Relaxed point defects in MgSbRb (Cmcm)

Each is one defect in a periodic cell, named by the atoms that it adds and removes. Nearby atoms may have rearranged, and its site needn't be the most stable one. Unless it was free, the lattice is the bulk crystal's, which may come from another functional.

One Sb vacancy (Mg16Rb16Sb15, charge +3), relaxed in r2SCAN:
47
Lattice="0 0 9.8201 -9.5641 0 4.91 0 -17.8447 0" pbc="T T T"
Mg -0.002 -13.405 1.225
Rb -0.009 -7.659 1.22
Sb -4.779 -15.029 3.68
Mg -7.172 -13.382 3.682
Mg -2.385 -13.381 3.671
Rb -4.78 -10.527 3.677
Sb -2.403 -6.049 3.679
Mg -4.786 -4.348 3.678
Rb -2.496 -1.167 3.761
Mg -0.001 -4.694 4.077
Rb -7.125 -16.239 6.131
Rb -2.376 -16.222 6.13
Mg -4.777 -13.383 6.135
Mg -0.001 -13.388 6.137
Sb -7.17 -11.747 6.132
Sb -2.379 -11.729 6.131
Rb -0.012 -7.885 6.133
Rb -4.699 -7.765 6.122
Mg -6.871 -4.7 6.134
Mg -2.498 -4.384 6.138
Sb -0.003 -2.751 6.129
Sb -4.887 -2.719 6.135
Mg -0.002 -4.692 8.182
Rb -9.559 -10.511 8.54
Rb -2.505 -1.147 8.496
Sb -9.561 -15.053 8.58
Sb -4.779 -15.033 8.59
Mg -7.17 -13.382 8.581
Mg -2.386 -13.381 8.59
Rb -4.781 -10.517 8.586
Sb -7.164 -6.056 8.583
Sb -2.404 -6.051 8.592
Mg -4.786 -4.345 8.586
Rb -7.062 -1.14 8.679
Rb -2.438 -16.24 11.047
Mg -4.788 -13.383 11.044
Sb -7.184 -11.73 11.04
Sb -2.394 -11.745 11.039
Mg -2.703 -4.698 11.041
Mg -7.073 -4.387 11.036
Sb -4.688 -2.721 11.039
Rb -7.185 -16.22 11.051
Rb -4.871 -7.767 11.051
Rb -7.074 -1.163 13.414
Sb -9.562 -15.053 13.511
Rb -9.559 -10.511 13.545
Sb -7.167 -6.05 13.496

One Sb vacancy (Mg16Rb16Sb15, charge -3), relaxed in r2SCAN:
47
Lattice="0 0 9.8201 -9.5641 0 4.91 0 -17.8447 0" pbc="T T T"
Rb -2.334 -16.15 1.226
Mg -0.008 -13.034 1.22
Mg -2.188 -4.74 1.408
Mg -0.177 -4.747 3.578
Sb -4.797 -14.671 3.674
Sb -0.024 -14.601 3.69
Mg -2.418 -13.018 3.681
Rb -0.059 -10.071 3.682
Rb -4.783 -9.997 3.68
Mg -4.769 -4.929 3.68
Rb -2.366 -1.785 3.711
Sb -2.459 -6.679 3.803
Mg -7.37 -4.704 5.943
Rb -7.253 -16.16 6.137
Rb -2.37 -16.185 6.147
Mg -4.803 -13.068 6.125
Mg -0.009 -13.015 6.127
Sb -7.179 -11.398 6.131
Sb -2.427 -11.406 6.134
Rb -9.549 -7.634 6.132
Mg -2.367 -4.847 6.145
Sb -4.773 -3.255 6.105
Rb -4.854 -7.648 6.235
Sb -7.243 -6.322 8.526
Rb -7.297 -1.959 8.469
Sb -4.794 -14.655 8.589
Sb -0.002 -14.606 8.568
Mg -7.192 -13.025 8.591
Mg -2.398 -13.031 8.579
Rb -4.792 -10.13 8.583
Mg -4.77 -4.773 8.588
Sb -2.304 -6.352 8.651
Rb -2.235 -1.965 8.732
Rb -4.704 -7.655 10.938
Rb -7.223 -16.2 11.017
Mg -4.787 -13.061 11.047
Sb -7.162 -11.395 11.032
Sb -2.402 -11.394 11.031
Rb -9.537 -7.638 11.04
Mg -7.174 -4.838 11.043
Sb -4.758 -3.264 11.074
Sb -9.555 -3.213 11.053
Sb -7.084 -6.675 13.378
Mg -7.173 -13.017 13.486
Rb -9.553 -10.069 13.489
Rb -7.17 -1.786 13.466
Mg -9.371 -4.762 13.606

One Sb vacancy (Mg16Rb16Sb15, charge -1, atomic moments summing to 0.6 μB), relaxed in r2SCAN:
47
Lattice="0 0 9.8201 -9.5641 0 4.91 0 -17.8447 0" pbc="T T T"
Rb -2.324 -16.253 1.236
Sb -2.378 -11.552 1.221
Rb -0.031 -7.606 1.23
Sb -2.367 -6.181 3.63
Rb -2.321 -1.719 3.599
Sb -4.765 -14.84 3.675
Mg -2.375 -13.187 3.68
Rb -4.779 -10.245 3.674
Sb -7.22 -6.208 3.724
Mg -4.802 -4.597 3.675
Rb -7.31 -1.718 3.781
Rb -2.363 -16.283 6.109
Rb -7.204 -16.238 6.116
Mg -9.555 -13.208 6.13
Mg -4.769 -13.221 6.135
Sb -7.158 -11.571 6.127
Sb -2.392 -11.542 6.126
Rb -4.826 -7.593 6.077
Rb -0.032 -7.623 6.132
Mg -2.405 -4.658 6.145
Sb -0.015 -3.019 6.135
Sb -4.846 -3.037 6.164
Mg -7.348 -4.638 6.273
Sb -2.453 -6.425 8.523
Mg -9.444 -4.654 8.536
Sb -4.761 -14.853 8.586
Sb -9.547 -14.802 8.605
Mg -7.149 -13.198 8.593
Mg -2.385 -13.185 8.578
Rb -9.512 -10.22 8.587
Rb -4.775 -10.162 8.586
Mg -4.804 -4.704 8.593
Mg -0.134 -4.653 8.645
Rb -7.202 -1.557 8.58
Rb -2.424 -1.552 8.58
Sb -7.136 -6.455 8.666
Mg -2.24 -4.597 10.907
Mg -9.553 -13.183 11.039
Mg -4.759 -13.224 11.037
Sb -7.139 -11.558 11.044
Mg -7.191 -4.671 11.039
Sb -4.773 -3.027 11.015
Rb -7.169 -16.287 11.062
Rb -4.737 -7.599 11.103
Sb -9.559 -14.802 13.474
Mg -7.162 -13.201 13.486
Rb -9.554 -10.22 13.491

One Sb vacancy (Mg16Rb16Sb15, charge -2, atomic moments summing to 0.3 μB), relaxed in r2SCAN:
47
Lattice="0 0 9.8201 -9.5641 0 4.91 0 -17.8447 0" pbc="T T T"
Rb -2.316 -16.221 1.235
Sb -2.366 -11.503 1.228
Rb -0.041 -7.597 1.224
Sb -2.361 -6.215 3.623
Rb -2.277 -1.844 3.557
Sb -4.756 -14.779 3.678
Mg -2.359 -13.137 3.683
Rb -4.759 -10.208 3.68
Sb -7.252 -6.228 3.732
Mg -4.808 -4.649 3.676
Rb -7.347 -1.84 3.809
Rb -4.866 -7.616 6.039
Rb -2.357 -16.255 6.115
Rb -7.195 -16.216 6.123
Mg -9.542 -13.153 6.131
Mg -4.759 -13.165 6.139
Sb -7.146 -11.516 6.123
Sb -2.381 -11.489 6.12
Rb -0.039 -7.623 6.128
Sb -0.024 -3.082 6.137
Mg -2.406 -4.725 6.16
Sb -4.832 -3.103 6.171
Mg -7.383 -4.642 6.321
Sb -2.488 -6.564 8.507
Mg -9.395 -4.667 8.501
Sb -4.753 -14.779 8.589
Sb -9.533 -14.745 8.606
Mg -7.141 -13.134 8.595
Mg -2.376 -13.12 8.58
Rb -9.493 -10.148 8.591
Rb -4.76 -10.1 8.585
Mg -4.81 -4.798 8.589
Rb -7.198 -1.624 8.586
Rb -2.443 -1.619 8.578
Sb -7.127 -6.574 8.671
Mg -0.212 -4.676 8.675
Mg -2.234 -4.635 10.854
Mg -4.753 -13.165 11.038
Mg -9.545 -13.128 11.04
Mg -7.207 -4.731 11.022
Sb -4.789 -3.103 11.003
Rb -7.159 -16.263 11.062
Sb -7.135 -11.504 11.051
Rb -4.751 -7.617 11.133
Sb -9.555 -14.739 13.477
Mg -7.16 -13.145 13.49
Rb -9.559 -10.142 13.493

One Mg vacancy (Mg15Rb16Sb16, charge -2), relaxed in r2SCAN:
47
Lattice="0 0 9.8201 -9.5641 0 4.91 0 -17.8447 0" pbc="T T T"
Mg -1.353 -13.382 1.328
Mg -1.24 -4.462 1.263
Sb -6.137 -15.1 3.697
Sb -1.144 -15.099 3.697
Rb -5.931 -10.523 3.698
Rb -1.353 -10.523 3.693
Sb -6.024 -6.115 3.715
Sb -1.241 -6.117 3.717
Mg -3.631 -4.455 3.716
Rb -6.03 -1.239 3.713
Rb -1.232 -1.24 3.713
Rb -3.649 -16.293 6.051
Mg -5.937 -13.385 6.072
Mg -1.351 -13.388 6.067
Rb -8.421 -16.404 6.155
Sb -8.424 -11.77 6.155
Sb -3.647 -11.636 6.24
Rb -8.417 -7.694 6.166
Rb -3.631 -7.682 6.179
Mg -6.026 -4.463 6.168
Mg -1.239 -4.463 6.17
Sb -8.415 -2.796 6.17
Sb -3.633 -2.802 6.169
Sb -5.957 -15.028 8.616
Sb -1.324 -15.024 8.607
Mg -8.374 -13.461 8.613
Mg -3.643 -13.246 8.608
Rb -6.066 -10.343 8.602
Rb -1.214 -10.348 8.603
Sb -6.028 -6.107 8.625
Sb -1.235 -6.107 8.626
Mg -8.416 -4.446 8.626
Mg -3.631 -4.448 8.626
Rb -6.002 -1.218 8.625
Rb -1.264 -1.215 8.624
Sb -3.643 -11.632 10.978
Rb -8.419 -16.414 11.07
Mg -5.937 -13.385 11.147
Sb -8.427 -11.777 11.063
Rb -8.414 -7.696 11.077
Rb -3.632 -7.68 11.065
Mg -6.025 -4.463 11.082
Sb -8.414 -2.798 11.081
Sb -3.632 -2.801 11.083
Rb -3.64 -16.298 11.174
Mg -8.47 -13.459 13.515
Mg -8.412 -4.444 13.536

One Mg vacancy (Mg15Rb16Sb16, charge -1, atomic moments summing to 0.4 μB), relaxed in r2SCAN:
47
Lattice="0 0 9.8201 -9.5641 0 4.91 0 -17.8447 0" pbc="T T T"
Mg -1.307 -13.391 1.295
Mg -1.242 -4.463 1.262
Sb -6.114 -15.031 3.689
Sb -1.165 -15.034 3.714
Rb -5.939 -10.474 3.699
Rb -1.342 -10.472 3.699
Sb -6.024 -6.121 3.715
Sb -1.243 -6.122 3.715
Mg -3.632 -4.455 3.714
Rb -6.034 -1.287 3.711
Rb -1.232 -1.286 3.711
Rb -3.645 -16.356 6.045
Mg -5.978 -13.39 6.108
Mg -1.289 -13.402 6.124
Rb -8.422 -16.441 6.156
Sb -8.424 -11.744 6.154
Rb -8.416 -7.631 6.166
Rb -3.629 -7.619 6.177
Mg -6.025 -4.463 6.167
Mg -1.242 -4.463 6.167
Sb -8.415 -2.8 6.169
Sb -3.635 -2.8 6.164
Sb -3.636 -11.674 6.315
Sb -5.997 -15.055 8.608
Sb -1.284 -15.055 8.616
Mg -8.385 -13.416 8.613
Mg -3.641 -13.39 8.61
Rb -6.108 -10.27 8.606
Rb -1.173 -10.271 8.614
Sb -6.025 -6.109 8.624
Sb -1.241 -6.111 8.625
Mg -8.416 -4.451 8.624
Mg -3.632 -4.446 8.624
Rb -6.006 -1.275 8.621
Rb -1.26 -1.276 8.623
Sb -3.649 -11.674 10.906
Rb -8.422 -16.467 11.066
Mg -5.996 -13.401 11.096
Sb -8.425 -11.742 11.064
Rb -8.416 -7.632 11.077
Rb -3.634 -7.619 11.067
Mg -6.025 -4.464 11.082
Sb -8.415 -2.803 11.079
Sb -3.634 -2.8 11.082
Rb -3.637 -16.356 11.178
Mg -8.46 -13.416 13.514
Mg -8.414 -4.451 13.535

One interstitial Sb atom (Mg16Rb16Sb17, charge +1), relaxed in r2SCAN:
49
Lattice="0 0 9.8201 -9.5641 0 4.91 0 -17.8447 0" pbc="T T T"
Mg -2.374 -4.426 1.233
Sb -0.016 -2.743 1.232
Sb -0.009 -14.929 3.674
Mg -7.183 -13.368 3.744
Mg -2.389 -13.366 3.747
Rb 0.001 -10.309 3.679
Rb -4.793 -10.232 3.665
Sb -7.184 -6.06 3.688
Sb -2.371 -6.054 3.685
Mg -4.778 -4.452 3.676
Rb -7.04 -1.423 3.682
Rb -2.51 -1.422 3.683
Sb -4.78 -15.033 3.751
Rb -8.271 -16.967 6.126
Rb -1.263 -16.988 6.144
Sb -4.764 -16.88 6.117
Mg -0.035 -13.35 6.127
Mg -9.544 -13.341 6.132
Mg -4.785 -13.301 6.125
Sb -7.162 -11.665 6.128
Sb -2.409 -11.664 6.129
Rb -9.548 -7.436 6.138
Rb -4.773 -7.408 6.138
Rb -0.009 -7.432 6.142
Mg -7.204 -4.435 6.143
Mg -2.353 -4.431 6.142
Sb -4.78 -2.861 6.153
Sb -4.793 -15.044 8.491
Mg -7.185 -13.374 8.5
Mg -2.392 -13.366 8.513
Sb -0.007 -14.913 8.589
Rb -4.788 -10.23 8.594
Sb -7.186 -6.064 8.6
Sb -2.369 -6.061 8.597
Mg -4.78 -4.459 8.613
Mg -9.558 -4.381 8.596
Rb -7.047 -1.417 8.595
Rb -2.512 -1.428 8.602
Rb -2.464 -16.358 11.038
Rb -7.102 -16.347 11.04
Mg -4.778 -13.288 11.04
Sb -7.149 -11.8 11.023
Sb -2.423 -11.779 11.046
Rb -4.773 -7.388 11.052
Mg -7.179 -4.431 11.054
Sb -4.777 -2.8 11.052
Sb -9.532 -2.749 11.052
Rb -9.563 -10.323 13.488
Mg -9.557 -4.382 13.508

One interstitial Sb atom (Mg16Rb16Sb17, charge +3), relaxed in r2SCAN:
49
Lattice="0 0 9.8201 -9.5641 0 4.91 0 -17.8447 0" pbc="T T T"
Rb -0.009 -7.42 1.235
Mg -2.376 -4.421 1.231
Sb -0.006 -2.739 1.215
Mg -4.843 -4.436 3.642
Rb -7.081 -1.436 3.637
Rb -2.517 -1.426 3.645
Rb -4.78 -10.207 3.653
Sb -2.415 -6.01 3.704
Mg -0.019 -4.369 3.676
Sb -4.772 -15.072 3.832
Mg -2.34 -13.366 3.782
Mg -7.209 -13.329 3.756
Rb -1.123 -17.078 6.13
Rb -8.136 -16.973 6.142
Mg -9.516 -13.391 6.133
Mg -0.016 -13.388 6.138
Mg -4.798 -13.236 6.132
Sb -2.394 -11.668 6.135
Sb -7.178 -11.643 6.129
Rb -4.806 -7.43 6.139
Rb -0.03 -7.434 6.136
Mg -7.207 -4.455 6.138
Sb -4.803 -2.821 6.119
Sb -4.575 -16.763 6.164
Mg -2.341 -4.428 6.164
Sb -4.84 -15.038 8.458
Mg -2.346 -13.369 8.481
Mg -7.226 -13.315 8.502
Sb -9.547 -14.962 8.59
Rb -9.561 -10.296 8.583
Rb -4.775 -10.211 8.609
Sb -7.214 -6.067 8.588
Sb -2.409 -6.038 8.594
Mg -4.832 -4.437 8.59
Mg -0.013 -4.376 8.591
Rb -7.099 -1.454 8.63
Rb -2.512 -1.425 8.616
Rb -2.442 -16.352 11.031
Mg -4.82 -13.291 11.042
Sb -7.153 -11.806 11.036
Rb -4.808 -7.373 11.047
Mg -7.196 -4.462 11.05
Sb -9.541 -2.779 11.044
Sb -4.797 -2.807 11.028
Rb -7.059 -16.368 11.053
Sb -2.436 -11.881 11.053
Sb -9.543 -14.954 13.506
Rb -9.562 -10.29 13.496
Sb -7.217 -6.067 13.509

One interstitial Sb atom (Mg16Rb16Sb17, charge -1), relaxed in r2SCAN:
49
Lattice="0 0 9.8201 -9.5641 0 4.91 0 -17.8447 0" pbc="T T T"
Rb -2.254 -16.505 1.235
Rb -0.018 -7.67 1.223
Sb -1.386 -2.408 1.216
Mg -0.02 -4.168 3.437
Sb -4.772 -15.049 3.68
Mg -7.143 -13.334 3.704
Mg -2.404 -13.337 3.659
Rb -4.764 -10.278 3.681
Sb -2.317 -6.301 3.672
Mg -4.793 -4.722 3.68
Rb -2.76 -1.303 4.054
Rb -7.279 -16.494 6.128
Rb -2.265 -16.218 6.123
Mg -4.798 -13.404 6.139
Mg -9.557 -13.318 6.139
Sb -7.144 -11.694 6.138
Sb -2.422 -11.724 6.137
Rb -4.727 -7.56 6.117
Rb -0.017 -7.554 6.138
Mg -7.025 -4.816 6.149
Mg -2.253 -4.62 6.143
Sb -4.685 -3.208 6.141
Sb -0.021 -2.769 6.14
Sb -8.175 -2.357 6.152
Rb -2.78 -1.244 8.222
Sb -4.774 -15.057 8.593
Sb -9.554 -14.918 8.587
Mg -7.141 -13.336 8.571
Mg -2.408 -13.338 8.611
Rb -9.554 -10.291 8.615
Rb -4.764 -10.25 8.592
Sb -7.292 -6.298 8.588
Sb -2.32 -6.328 8.586
Mg -4.794 -4.737 8.584
Mg -0.018 -4.161 8.836
Rb -6.824 -1.23 8.988
Mg -4.748 -13.403 11.045
Mg -9.557 -13.284 11.048
Sb -7.124 -11.721 11.047
Sb -2.403 -11.696 11.044
Mg -2.566 -4.856 11.03
Mg -7.339 -4.603 11.038
Sb -4.885 -3.218 11.03
Rb -7.279 -16.203 11.063
Rb -4.914 -7.561 11.065
Rb -6.815 -1.304 13.117
Sb -9.561 -14.915 13.511
Rb -9.558 -10.291 13.477
Sb -7.295 -6.269 13.511

One interstitial Sb atom (Mg16Rb16Sb17, charge +2, atomic moments summing to 0.5 μB), loosely relaxed in r2SCAN:
49
Lattice="0 0 9.8201 -9.5641 0 4.91 0 -17.8447 0" pbc="T T T"
Mg -2.367 -4.424 1.235
Sb -0.004 -2.736 1.227
Sb -0.007 -14.941 3.673
Rb -4.793 -10.217 3.661
Sb -2.378 -6.031 3.698
Mg -4.792 -4.434 3.669
Rb -7.056 -1.429 3.652
Rb -2.492 -1.436 3.653
Sb -4.773 -15.069 3.785
Mg -7.199 -13.361 3.752
Mg -2.371 -13.358 3.76
Rb -8.262 -16.979 6.135
Rb -1.243 -17.003 6.131
Sb -4.725 -16.857 6.129
Mg -9.539 -13.366 6.129
Mg -0.035 -13.37 6.13
Mg -4.787 -13.29 6.128
Sb -7.164 -11.67 6.124
Sb -2.41 -11.668 6.132
Rb -9.552 -7.421 6.14
Rb -4.776 -7.411 6.138
Rb -0.01 -7.421 6.143
Mg -7.202 -4.438 6.139
Sb -4.784 -2.815 6.147
Mg -2.344 -4.424 6.152
Sb -4.813 -15.077 8.468
Mg -7.207 -13.358 8.494
Mg -2.377 -13.365 8.498
Sb -0.005 -14.934 8.589
Rb -9.562 -10.303 8.591
Rb -4.79 -10.213 8.6
Sb -7.185 -6.055 8.593
Sb -2.377 -6.046 8.596
Mg -9.56 -4.365 8.595
Mg -4.788 -4.439 8.61
Rb -7.066 -1.428 8.627
Rb -2.494 -1.43 8.623
Rb -7.11 -16.359 11.048
Rb -2.457 -16.369 11.032
Mg -4.79 -13.307 11.042
Sb -7.148 -11.828 11.026
Sb -2.432 -11.828 11.044
Sb -4.777 -2.797 11.047
Rb -4.778 -7.371 11.053
Mg -7.181 -4.435 11.053
Sb -9.536 -2.743 11.051
Rb -9.563 -10.314 13.489
Sb -7.186 -6.054 13.508
Mg -9.558 -4.37 13.505

One interstitial Rb atom (Mg16Rb17Sb16, charge +1), relaxed in r2SCAN:
49
Lattice="0 0 9.8201 -9.5641 0 4.91 0 -17.8447 0" pbc="T T T"
Mg -2.369 -4.501 1.224
Rb -2.406 -1.55 3.578
Sb -4.777 -14.912 3.666
Mg -7.15 -13.25 3.71
Mg -2.406 -13.248 3.71
Rb -4.778 -10.233 3.677
Sb -2.368 -6.11 3.673
Mg -4.78 -4.517 3.659
Rb -4.768 -17.284 6.129
Rb -8.092 -16.695 6.138
Rb -1.441 -16.716 6.132
Mg -4.78 -13.302 6.131
Mg -9.555 -13.208 6.129
Mg -0.007 -13.207 6.131
Sb -7.153 -11.594 6.128
Sb -2.408 -11.593 6.13
Rb -9.557 -7.534 6.132
Rb -4.781 -7.489 6.13
Rb -0.007 -7.534 6.134
Mg -7.197 -4.505 6.133
Mg -2.366 -4.505 6.135
Sb -4.781 -2.932 6.132
Sb -9.539 -2.782 6.136
Sb -0.023 -2.783 6.133
Mg -2.409 -13.251 8.546
Mg -7.151 -13.25 8.548
Sb -4.782 -14.917 8.594
Sb -9.562 -14.828 8.586
Rb -9.56 -10.261 8.586
Rb -4.781 -10.232 8.586
Sb -7.194 -6.11 8.594
Sb -2.368 -6.111 8.595
Mg -9.562 -4.457 8.589
Mg -4.78 -4.517 8.606
Rb -7.151 -1.544 8.68
Rb -2.405 -1.542 8.686
Rb -7.069 -16.244 11.042
Rb -2.485 -16.244 11.037
Mg -4.779 -13.248 11.038
Sb -7.16 -11.632 11.04
Sb -2.396 -11.63 11.038
Rb -4.782 -7.496 11.045
Mg -7.193 -4.5 11.044
Sb -4.78 -2.866 11.042
Rb -7.155 -1.545 13.403
Sb -9.562 -14.828 13.495
Rb -9.559 -10.265 13.497
Sb -7.194 -6.11 13.492
Mg -9.562 -4.456 13.499

One interstitial Mg atom (Mg17Rb16Sb16, charge +2), relaxed in r2SCAN:
49
Lattice="0 0 9.8201 -9.5641 0 4.91 0 -17.8447 0" pbc="T T T"
Mg -0.007 -13.23 1.167
Rb -0.02 -7.59 1.235
Sb -0.069 -3.045 1.314
Mg -2.381 -13.2 3.541
Rb -5.128 -10.279 3.51
Sb -4.753 -14.863 3.616
Sb -0.016 -14.866 3.616
Rb -7.189 -1.584 3.742
Rb -2.396 -1.509 3.732
Sb -2.398 -6.402 3.832
Sb -7.162 -6.202 3.77
Mg -4.81 -4.604 3.792
Mg -2.392 -8.894 4.991
Mg -4.808 -13.244 6.027
Sb -7.152 -11.634 6.041
Sb -2.387 -11.456 5.986
Rb -7.176 -16.264 6.078
Rb -2.384 -16.34 6.082
Mg -7.195 -4.575 6.222
Sb -4.763 -2.98 6.198
Sb -0.033 -2.983 6.198
Rb -5.22 -7.612 6.298
Mg -2.401 -4.656 6.265
Rb -9.186 -10.259 8.422
Sb -4.721 -14.817 8.495
Sb -0.049 -14.818 8.494
Mg -7.151 -13.269 8.501
Mg -2.384 -13.183 8.63
Rb -4.763 -10.265 8.583
Sb -2.404 -6.375 8.586
Mg -4.771 -4.625 8.637
Mg -0.027 -4.622 8.638
Rb -7.172 -1.59 8.646
Rb -2.396 -1.518 8.638
Sb -7.194 -6.203 8.684
Mg -9.548 -4.609 8.7
Mg -9.531 -13.246 10.936
Rb -7.158 -16.269 10.979
Rb -2.385 -16.325 10.994
Mg -4.761 -13.234 10.987
Sb -7.185 -11.637 10.953
Sb -2.38 -11.5 11.027
Mg -2.399 -4.682 10.996
Rb -4.789 -7.585 11.068
Mg -7.164 -4.572 11.13
Sb -4.727 -3.044 11.135
Rb -9.16 -7.582 11.213
Mg -7.184 -13.27 13.413
Rb -9.561 -10.268 13.483

One interstitial Mg atom (Mg17Rb16Sb16, charge +1, atomic moments summing to 0.4 μB), loosely relaxed in r2SCAN:
49
Lattice="0 0 9.8201 -9.5641 0 4.91 0 -17.8447 0" pbc="T T T"
Rb -0.015 -7.467 1.227
Sb -0.086 -2.826 1.26
Rb -4.911 -10.446 3.54
Sb -4.753 -15.05 3.628
Mg -2.361 -13.418 3.574
Sb -7.186 -5.965 3.728
Mg -4.762 -4.443 3.739
Mg -0.062 -4.432 3.734
Rb -2.419 -1.361 3.694
Sb -2.403 -6.266 3.79
Mg -2.44 -8.818 5.586
Sb -2.355 -11.77 6.036
Rb -7.147 -16.438 6.099
Rb -2.361 -16.447 6.094
Mg -9.538 -13.421 6.079
Mg -4.785 -13.433 6.066
Sb -7.141 -11.775 6.065
Rb -5.317 -7.405 6.249
Mg -2.414 -4.522 6.186
Mg -7.213 -4.356 6.174
Sb -4.765 -2.801 6.157
Sb -0.067 -2.794 6.158
Sb -9.539 -15.057 8.536
Sb -4.743 -15.038 8.526
Mg -7.142 -13.415 8.525
Rb -9.396 -10.427 8.454
Mg -2.363 -13.41 8.583
Rb -4.732 -10.377 8.556
Sb -2.42 -6.206 8.566
Sb -7.212 -5.962 8.644
Mg -4.761 -4.437 8.603
Mg -0.069 -4.432 8.599
Rb -7.198 -1.448 8.604
Rb -2.42 -1.37 8.591
Rb -7.137 -16.439 11.004
Rb -2.361 -16.445 11.015
Mg -9.513 -13.448 10.977
Mg -4.758 -13.417 10.989
Sb -7.166 -11.779 10.974
Sb -2.361 -11.754 10.993
Mg -2.409 -4.522 11.03
Rb -4.824 -7.461 11.061
Rb -9.103 -7.394 11.137
Mg -7.184 -4.355 11.088
Sb -4.742 -2.836 11.085
Sb -9.55 -15.049 13.441
Mg -7.158 -13.416 13.438
Rb -9.555 -10.383 13.467
Rb -7.206 -1.444 13.512

Sb in place of one Rb atom (Mg16Rb15Sb17, charge +2), relaxed in r2SCAN:
48
Lattice="0 0 9.8201 -9.5641 0 4.91 0 -17.8447 0" pbc="T T T"
Sb -0.015 -3.345 1.253
Sb -2.367 -6.319 3.583
Mg -4.774 -4.561 3.628
Rb -2.416 -1.387 3.619
Sb -4.773 -14.924 3.676
Mg -2.354 -13.281 3.691
Rb -4.764 -10.459 3.666
Sb -7.144 -6.315 3.748
Rb -7.166 -1.37 3.685
Mg -0.049 -4.502 3.951
Rb -7.122 -16.163 6.131
Rb -2.382 -16.244 6.128
Mg -9.548 -13.324 6.126
Mg -4.734 -13.298 6.127
Sb -7.138 -11.696 6.135
Sb -2.339 -11.599 6.126
Rb -4.817 -7.89 6.133
Rb -0.045 -7.947 6.139
Mg -6.943 -4.576 6.072
Mg -2.389 -4.586 6.135
Sb -4.716 -2.901 6.079
Sb -0.028 -2.866 6.207
Sb -9.446 -6.356 6.443
Rb -9.557 -10.163 8.308
Mg -0.042 -4.688 8.448
Sb -2.432 -6.299 8.501
Mg -4.769 -4.548 8.497
Sb -9.549 -14.964 8.592
Sb -4.77 -14.922 8.585
Mg -7.187 -13.274 8.605
Mg -2.347 -13.279 8.567
Rb -4.754 -10.481 8.587
Sb -7.27 -6.276 8.569
Rb -7.173 -1.362 8.573
Rb -2.42 -1.372 8.62
Mg -2.607 -4.698 10.935
Rb -7.16 -16.228 11.042
Rb -2.415 -16.151 11.042
Mg -4.805 -13.296 11.043
Mg -9.548 -13.248 11.043
Sb -2.396 -11.707 11.037
Sb -7.194 -11.587 11.045
Rb -4.793 -7.86 11.008
Sb -4.873 -3.001 10.976
Mg -7.257 -4.562 11.11
Sb -9.551 -14.973 13.486
Mg -7.191 -13.271 13.481
Rb -9.55 -10.089 13.822

Sb in place of one Rb atom (Mg16Rb15Sb17, charge -2), loosely relaxed in r2SCAN:
48
Lattice="0 0 9.8201 -9.5641 0 4.91 0 -17.8447 0" pbc="T T T"
Mg -0.044 -13.353 1.188
Sb -0.909 -7.019 1.882
Rb -0.065 -10.188 3.518
Rb -4.803 -10.232 3.623
Mg -4.741 -4.504 3.646
Rb -7.065 -1.53 3.635
Rb -2.229 -1.547 3.646
Sb -4.854 -15.017 3.668
Sb -0.054 -14.992 3.673
Mg -2.444 -13.342 3.677
Sb -7.096 -6.206 3.662
Sb -2.556 -6.287 4.029
Rb -7.247 -16.444 6.128
Rb -2.464 -16.418 6.105
Mg -4.825 -13.362 6.114
Mg -0.053 -13.287 6.137
Sb -7.199 -11.729 6.114
Sb -2.444 -11.687 6.128
Mg -7.172 -4.648 6.127
Mg -2.269 -4.408 6.107
Sb -9.46 -2.838 6.103
Sb -4.717 -2.815 6.061
Rb -4.937 -7.654 6.22
Sb -2.331 -6.116 8.309
Mg -9.499 -4.757 8.406
Mg -4.642 -4.486 8.516
Rb -2.24 -1.523 8.549
Sb -4.841 -15.014 8.565
Sb -0.046 -15.016 8.558
Mg -7.232 -13.327 8.58
Mg -2.417 -13.333 8.558
Rb -4.827 -10.318 8.626
Rb -7.058 -1.628 8.564
Sb -6.963 -6.11 8.666
Rb -0.092 -9.513 9.171
Rb -9.447 -7.585 10.933
Mg -2.16 -4.652 10.861
Rb -7.257 -16.428 11.006
Rb -2.454 -16.397 11.031
Mg -4.858 -13.386 11.032
Sb -2.469 -11.794 11.024
Sb -7.233 -11.683 11.034
Rb -4.481 -7.431 10.996
Mg -7.036 -4.535 11.035
Sb -9.415 -2.864 11.003
Sb -4.578 -2.906 11.021
Mg -7.246 -13.305 13.476
Mg -9.479 -4.594 13.467

Sb in place of one Rb atom (Mg16Rb15Sb17, charge -4), relaxed in r2SCAN:
48
Lattice="0 0 9.8201 -9.5641 0 4.91 0 -17.8447 0" pbc="T T T"
Sb -0.009 -7.795 0.966
Mg -1.566 -5.485 1.229
Sb -0.032 -2.971 1.249
Rb -2.25 -1.409 3.52
Sb -4.758 -15.114 3.665
Mg -2.365 -13.509 3.663
Rb -4.766 -10.344 3.669
Mg -4.759 -3.925 3.652
Mg -0.019 -4.403 3.833
Sb -2.549 -5.797 3.892
Rb -7.35 -1.495 3.856
Rb -2.445 -16.746 6.133
Rb -7.016 -16.564 6.11
Mg -9.547 -13.571 6.13
Mg -4.743 -13.515 6.119
Sb -7.129 -11.965 6.126
Sb -2.361 -11.873 6.107
Rb -5.028 -7.188 6.123
Mg -8.039 -5.458 6.143
Mg -2.554 -4.023 6.134
Sb -0.027 -2.546 6.13
Sb -4.689 -2.141 6.116
Rb -0.005 -7.3 6.297
Rb -9.542 -10.185 8.386
Sb -2.605 -5.736 8.391
Rb -7.36 -1.412 8.432
Mg -0.026 -4.409 8.485
Sb -9.545 -15.205 8.582
Sb -4.773 -15.122 8.575
Mg -7.162 -13.506 8.576
Mg -2.378 -13.513 8.569
Rb -4.732 -10.34 8.58
Mg -4.824 -3.925 8.566
Rb -2.241 -1.458 8.747
Sb -7.05 -5.787 8.801
Rb -2.519 -16.554 11.017
Mg -9.547 -13.526 11.015
Mg -4.789 -13.513 11.031
Sb -2.396 -11.969 11.032
Sb -7.169 -11.867 11.017
Rb -4.613 -7.183 11.05
Mg -7.049 -4.009 11.038
Sb -4.893 -2.143 11.026
Rb -7.085 -16.751 11.054
Sb -6.99 -5.698 13.312
Sb -9.547 -15.176 13.473
Mg -7.151 -13.506 13.481
Rb -9.544 -10.441 13.602
